Relaxed structures: Pmc21 AlGaN2(100) [wurtzite (11-20)] on I41/amd HfSiO4(110)

2 cells of AlGaN2(100) on 2 of HfSiO4(110), with [010] along [1-1-1]; the film is strained by +4.9% and −4.7% in the plane and +0.1% along its normal. The learned potential PET-MAD placed the film on the substrate, for up to three pairs of terminations. DFT then relaxed up to 6 Å on each side of the interface, with the rest of the substrate held and the rest of the film rigid, and the same atoms of each slab alone.

The strained slab of Pmc21 AlGaN2(100) [wurtzite (11-20)] alone (24 Al, 24 Ga and 48 N atoms), relaxed in r2SCAN+rVV10:
96
Lattice="5.5123 0 0 0.9373 10.0304 0 0 0 30.72" pbc="T T F"
N 4.132 1.485 6.734
N 2.595 4.071 6.722
N 4.6 6.5 6.734
N 3.064 9.087 6.722
Al 2.48 0.788 6.947
Al 4.171 3.253 6.937
Al 2.949 5.803 6.947
Al 4.64 8.268 6.937
Ga 1.616 3.4 8.24
Ga 2.085 8.415 8.24
Ga 5.075 0.856 8.258
N 1.44 1.459 8.313
N 5.274 3.929 8.295
Ga 5.544 5.871 8.258
N 1.908 6.474 8.313
N 5.743 8.944 8.295
Al 2.311 0.876 9.893
N 4.133 1.486 9.872
Al 4.36 3.363 9.891
N 2.593 4.011 9.867
Al 2.78 5.891 9.893
N 4.602 6.501 9.872
Al 4.829 8.379 9.891
N 3.061 9.026 9.866
Ga 5.059 0.859 11.442
N 1.443 1.439 11.45
Ga 1.63 3.382 11.44
N 5.281 3.933 11.448
Ga 5.528 5.874 11.442
N 1.911 6.454 11.45
Ga 2.099 8.397 11.44
N 5.75 8.948 11.448
Al 2.303 0.874 13.014
N 4.127 1.487 13.014
Al 4.363 3.365 13.016
N 2.604 4.012 13.016
Al 2.772 5.889 13.014
N 4.596 6.502 13.014
Al 4.832 8.38 13.016
N 3.072 9.027 13.016
Ga 5.052 0.86 14.587
N 1.441 1.442 14.587
Ga 1.623 3.385 14.588
N 5.276 3.929 14.588
Ga 5.521 5.875 14.587
N 1.91 6.457 14.587
Ga 2.092 8.4 14.588
N 5.745 8.945 14.588
Al 2.303 0.874 16.159
N 4.127 1.487 16.159
Al 4.363 3.365 16.161
N 2.604 4.012 16.161
Al 2.772 5.889 16.159
N 4.596 6.502 16.159
Al 4.832 8.38 16.161
N 3.072 9.027 16.161
Ga 5.052 0.86 17.732
N 1.441 1.442 17.732
Ga 1.623 3.385 17.733
N 5.276 3.929 17.733
Ga 5.521 5.875 17.732
N 1.91 6.457 17.732
Ga 2.092 8.4 17.733
N 5.745 8.945 17.733
Al 2.305 0.868 19.296
N 4.119 1.495 19.299
Al 4.36 3.369 19.3
N 2.597 4.007 19.303
Al 2.774 5.883 19.296
N 4.588 6.51 19.299
Al 4.829 8.384 19.3
N 3.066 9.022 19.303
Ga 1.614 3.372 20.848
Ga 2.083 8.387 20.848
Ga 5.057 0.869 20.852
N 1.453 1.425 20.874
N 5.267 3.939 20.874
Ga 5.525 5.884 20.852
N 1.922 6.44 20.874
N 5.736 8.954 20.874
N 4.115 1.517 22.445
N 4.583 6.532 22.445
Al 2.326 0.854 22.471
Al 4.345 3.386 22.48
N 2.585 3.999 22.457
Al 2.795 5.87 22.471
Al 4.814 8.402 22.48
N 3.054 9.014 22.457
Ga 5.227 0.774 23.799
Ga 1.433 3.237 23.797
Ga 5.696 5.789 23.799
Ga 1.901 8.253 23.797
N 1.446 1.42 23.988
N 5.281 4.012 23.973
N 1.915 6.436 23.988
N 5.749 9.027 23.973

The interface (24 Al, 24 Ga, 16 Hf, 48 N, 64 O and 16 Si atoms), relaxed in r2SCAN+rVV10:
192
Lattice="5.5123 0 0 0.9373 10.0304 0 0 0 50.4" pbc="T T F"
O 4.168 1.078 6.744
O 4.587 3.926 6.728
O 1.88 6.093 6.744
O 2.3 8.941 6.728
Si 4.37 2.507 7.525
Si 2.082 7.522 7.525
Hf 5.979 5.013 7.786
Hf 3.692 10.029 7.786
O 3.02 2.213 8.477
O 5.704 2.814 8.495
O 0.733 7.228 8.477
O 3.417 7.83 8.495
O 1.317 0.427 9.171
O 1.898 4.593 9.182
O 4.542 5.442 9.171
O 5.123 9.609 9.182
Si 5.511 0.001 10.026
Hf 1.612 2.509 9.993
Si 3.224 5.016 10.026
Hf 4.837 7.524 9.993
O 5.381 1.361 10.883
O 3.36 3.653 10.878
O 3.093 6.377 10.883
O 1.073 8.668 10.878
O 2.62 1.363 11.471
O 0.606 3.65 11.474
O 5.845 6.379 11.471
O 3.83 8.666 11.474
Si 2.756 0 12.336
Hf 4.368 2.508 12.336
Si 0.469 5.015 12.336
Hf 2.081 7.523 12.336
O 4.06 0.442 13.194
O 4.677 4.574 13.194
O 1.773 5.457 13.194
O 2.389 9.589 13.194
O 0.308 2.066 13.796
O 2.916 2.949 13.796
O 3.533 7.081 13.796
O 6.141 7.965 13.796
Hf 0 0 14.654
Si 1.612 2.508 14.654
Hf 3.225 5.015 14.654
Si 4.837 7.523 14.654
O 1.752 1.138 15.512
O 1.473 3.877 15.512
O 4.976 6.153 15.512
O 4.698 8.893 15.512
O 4.508 1.138 16.114
O 4.229 3.877 16.114
O 2.22 6.153 16.114
O 1.942 8.893 16.114
Hf 2.756 0 16.972
Si 4.368 2.508 16.972
Hf 0.469 5.015 16.972
Si 2.081 7.523 16.972
O 3.064 2.066 17.83
O 5.672 2.949 17.83
O 0.777 7.081 17.83
O 3.385 7.965 17.83
O 1.304 0.442 18.432
O 1.921 4.574 18.432
O 4.529 5.457 18.432
O 5.146 9.589 18.432
Si 0 0 19.29
Hf 1.612 2.508 19.29
Si 3.225 5.015 19.29
Hf 4.837 7.523 19.29
O 3.079 6.407 20.09
O 1.084 8.645 20.12
O 5.36 1.374 20.161
O 3.355 3.679 20.209
O 3.859 8.699 20.708
O 2.559 1.447 20.785
O 0.574 3.605 20.825
O 5.807 6.333 20.769
Si 2.727 0.036 21.545
Hf 2.107 7.479 21.552
Hf 4.376 2.538 21.719
Si 0.481 4.99 21.673
O 4.072 0.525 22.318
O 1.861 5.415 22.4
O 2.376 9.576 22.376
O 4.681 4.539 22.571
O 3.547 7.05 22.981
O 6.21 7.871 22.984
O 0.249 2.134 23.384
O 2.967 2.807 23.662
Hf 6.367 9.972 23.702
Si 4.833 7.602 23.81
Hf 3.246 5.02 24.013
Si 1.485 2.506 24.524
O 4.729 9.051 24.457
O 1.361 4.304 24.644
O 1.275 0.662 24.912
O 4.887 6.396 24.866
N 3.584 4.927 26.337
N 1.633 2.592 26.373
N 2.227 7.675 26.367
Ga 1.755 4.489 26.509
Ga 3.922 6.881 26.486
Ga 2.614 9.534 26.451
N 3.395 0.194 26.66
Ga 3.402 1.963 26.7
Al 0.735 1.948 27.94
Al 4.576 4.527 27.908
Al 1.248 7.08 27.868
N 4.976 7.64 27.933
N 0.56 0.106 27.975
N 4.535 2.675 28.007
N 0.854 5.204 27.961
Al 5.221 9.512 28.021
N 1.676 2.568 29.492
Ga 1.87 4.522 29.513
N 3.767 5.084 29.512
Ga 4 7.029 29.523
N 2.137 7.576 29.519
Ga 2.426 9.514 29.542
N 3.384 0.048 29.598
Ga 3.531 1.98 29.581
N 0.53 0.126 31.105
Al 0.761 1.999 31.091
N 4.51 2.647 31.107
Al 4.659 4.524 31.084
N 0.967 5.13 31.096
Al 1.231 7.005 31.088
N 4.977 7.638 31.102
Al 5.174 9.513 31.134
N 3.351 0.065 32.669
Ga 3.532 2.008 32.671
N 1.673 2.552 32.671
Ga 1.918 4.498 32.67
N 3.819 5.08 32.669
Ga 4.001 7.023 32.671
N 2.142 7.568 32.671
Ga 2.387 9.513 32.67
N 0.524 0.11 34.242
Al 0.76 1.988 34.243
N 4.513 2.635 34.243
Al 4.681 4.512 34.242
N 0.993 5.125 34.242
Al 1.229 7.003 34.243
N 4.982 7.651 34.243
Al 5.15 9.527 34.242
N 3.351 0.065 35.814
Ga 3.532 2.008 35.816
N 1.673 2.552 35.816
Ga 1.918 4.498 35.815
N 3.819 5.08 35.814
Ga 4.001 7.023 35.816
N 2.142 7.568 35.816
Ga 2.387 9.513 35.815
N 0.524 0.11 37.387
Al 0.76 1.988 37.388
N 4.513 2.635 37.388
Al 4.681 4.512 37.387
N 0.993 5.125 37.387
Al 1.229 7.003 37.388
N 4.982 7.651 37.388
Al 5.15 9.527 37.387
N 3.352 0.063 38.952
Ga 3.535 2.006 38.958
N 1.679 2.557 38.956
Ga 1.923 4.5 38.956
N 3.82 5.078 38.952
Ga 4.004 7.021 38.958
N 2.147 7.572 38.956
Ga 2.392 9.515 38.956
N 0.529 0.105 40.529
Al 0.756 1.985 40.507
N 4.502 2.631 40.533
Al 4.686 4.511 40.505
N 0.998 5.121 40.529
Al 1.225 7 40.507
N 4.971 7.646 40.533
Al 5.155 9.526 40.505
N 3.343 0.084 42.085
N 1.674 2.553 42.106
Ga 1.937 4.496 42.142
N 3.812 5.1 42.085
N 2.142 7.568 42.106
Ga 2.406 9.511 42.142
Ga 3.525 2.023 42.156
Ga 3.994 7.038 42.156
Al 4.854 4.427 43.442
Al 5.323 9.442 43.442
Al 0.566 1.877 43.451
Al 1.034 6.892 43.451
N 0.52 0.111 43.661
N 4.506 2.698 43.671
N 0.989 5.126 43.661
N 4.975 7.713 43.671

The strained slab of Pmc21 AlGaN2(100) [wurtzite (11-20)] alone (24 Al, 24 Ga and 48 N atoms), relaxed in r2SCAN+rVV10:
96
Lattice="5.5123 0 0 0.9373 10.0304 0 0 0 30.72" pbc="T T F"
N 3.339 0.06 6.732
N 1.678 2.646 6.745
N 3.808 5.076 6.732
N 2.146 7.661 6.745
Ga 3.347 1.88 6.908
Ga 2.074 4.429 6.905
Ga 3.816 6.896 6.908
Ga 2.543 9.444 6.905
Al 0.741 2.022 8.235
Al 4.692 4.509 8.244
Al 1.209 7.037 8.235
Al 5.16 9.524 8.244
N 0.502 0.156 8.276
N 4.493 2.638 8.265
N 0.97 5.171 8.276
N 4.962 7.653 8.265
N 3.353 0.058 9.849
N 3.822 5.074 9.849
Ga 3.519 2.003 9.863
N 1.659 2.571 9.851
Ga 1.918 4.514 9.861
Ga 3.988 7.018 9.863
N 2.127 7.587 9.851
Ga 2.386 9.529 9.861
N 0.508 0.13 11.422
Al 0.75 2.003 11.416
N 4.497 2.642 11.42
Al 4.675 4.518 11.419
N 0.976 5.145 11.422
Al 1.219 7.018 11.416
N 4.966 7.657 11.42
Al 5.144 9.534 11.419
N 3.344 0.074 12.988
Ga 3.525 2.017 12.989
N 1.666 2.561 12.989
Ga 1.911 4.507 12.988
N 3.812 5.089 12.988
Ga 3.994 7.032 12.989
N 2.135 7.577 12.989
Ga 2.379 9.522 12.988
N 0.517 0.119 14.56
Al 0.753 1.997 14.562
N 4.506 2.644 14.562
Al 4.674 4.521 14.56
N 0.986 5.134 14.56
Al 1.222 7.012 14.562
N 4.974 7.659 14.562
Al 5.143 9.536 14.56
N 3.344 0.074 16.133
Ga 3.525 2.017 16.134
N 1.666 2.561 16.134
Ga 1.911 4.507 16.133
N 3.812 5.089 16.133
Ga 3.994 7.032 16.134
N 2.135 7.577 16.134
Ga 2.379 9.522 16.133
N 0.517 0.119 17.705
Al 0.753 1.997 17.707
N 4.506 2.644 17.707
Al 4.674 4.521 17.705
N 0.986 5.134 17.705
Al 1.222 7.012 17.707
N 4.974 7.659 17.707
Al 5.143 9.536 17.705
N 3.345 0.072 19.27
Ga 3.528 2.015 19.276
N 1.672 2.566 19.275
Ga 1.916 4.509 19.275
N 3.813 5.087 19.27
Ga 3.997 7.03 19.276
N 2.14 7.581 19.275
Ga 2.385 9.524 19.275
N 0.522 0.114 20.848
Al 0.749 1.994 20.825
Al 4.679 4.52 20.823
N 0.99 5.13 20.848
Al 1.218 7.009 20.825
Al 5.148 9.535 20.823
N 4.495 2.64 20.851
N 4.964 7.655 20.851
N 3.336 0.093 22.404
N 1.667 2.562 22.425
N 3.805 5.109 22.404
N 2.135 7.577 22.425
Ga 3.518 2.032 22.475
Ga 1.93 4.505 22.46
Ga 3.986 7.047 22.475
Ga 2.399 9.52 22.46
Al 0.559 1.886 23.769
Al 4.847 4.436 23.761
Al 1.027 6.901 23.769
Al 5.316 9.451 23.761
N 0.513 0.12 23.979
N 4.499 2.707 23.989
N 0.982 5.135 23.979
N 4.968 7.722 23.989
